Relaxed structures: Fm-3m Pt(110) on P6222 CrSi2(10-10)

8 cells of Pt(110) on 3 of CrSi2(10-10), with [001] along [1-21-3]; the film is strained by −1.8% and −4.0% in the plane and +5.5% along its normal. The learned potential PET-MAD placed the film on the substrate, for up to three pairs of terminations. DFT then relaxed up to 6 Å on each side of the interface, with the rest of the substrate held and the rest of the film rigid, and the same atoms of each slab alone.

The strained slab of Fm-3m Pt(110) alone (Pt72), relaxed in r2SCAN+rVV10:
72
Lattice="4.3608 6.3101 0 -8.7215 6.3101 0 0 0 25.6" pbc="T T F"
Pt -1.058 2.12 7.099
Pt -3.238 3.698 7.099
Pt -5.419 5.276 7.099
Pt 1.122 5.276 7.099
Pt -7.599 6.853 7.099
Pt -1.058 6.853 7.099
Pt -3.238 8.431 7.099
Pt -5.419 10.008 7.099
Pt 1.122 2.91 8.404
Pt -1.058 4.487 8.404
Pt -3.239 6.065 8.404
Pt 3.302 6.065 8.404
Pt -5.419 7.642 8.404
Pt 1.122 7.642 8.404
Pt -1.058 9.22 8.404
Pt -3.239 10.797 8.404
Pt -1.059 2.121 9.905
Pt -3.239 3.698 9.905
Pt -5.42 5.276 9.905
Pt 1.121 5.276 9.905
Pt -7.6 6.853 9.905
Pt -1.059 6.853 9.905
Pt -3.239 8.431 9.905
Pt -5.42 10.008 9.905
Pt 1.121 2.91 11.355
Pt -1.059 4.487 11.355
Pt -3.24 6.065 11.355
Pt 3.301 6.065 11.355
Pt -5.42 7.642 11.355
Pt 1.121 7.642 11.355
Pt -1.059 9.22 11.355
Pt -3.24 10.797 11.355
Pt -1.06 2.121 12.803
Pt -3.24 3.699 12.803
Pt -5.42 5.276 12.803
Pt 1.121 5.276 12.803
Pt -7.601 6.854 12.803
Pt -1.06 6.854 12.803
Pt -3.24 8.431 12.803
Pt -5.42 10.009 12.803
Pt 1.121 2.91 14.26
Pt -1.059 4.488 14.26
Pt -3.239 6.065 14.26
Pt 3.302 6.065 14.26
Pt -5.42 7.643 14.26
Pt 1.121 7.643 14.26
Pt -1.059 9.22 14.26
Pt -3.239 10.798 14.26
Pt -1.058 2.122 15.742
Pt -3.238 3.7 15.742
Pt -5.418 5.277 15.742
Pt 1.123 5.277 15.742
Pt -7.599 6.855 15.742
Pt -1.058 6.855 15.742
Pt -3.238 8.432 15.742
Pt -5.418 10.01 15.742
Pt 1.126 2.912 17.26
Pt -1.054 4.49 17.26
Pt -3.235 6.067 17.26
Pt 3.307 6.067 17.26
Pt -5.415 7.645 17.26
Pt 1.126 7.645 17.26
Pt -1.054 9.222 17.26
Pt -3.235 10.8 17.26
Pt -1.051 2.122 18.573
Pt -3.231 3.699 18.573
Pt -5.412 5.277 18.573
Pt 1.129 5.277 18.573
Pt -7.592 6.854 18.573
Pt -1.051 6.854 18.573
Pt -3.231 8.432 18.573
Pt -5.412 10.009 18.573
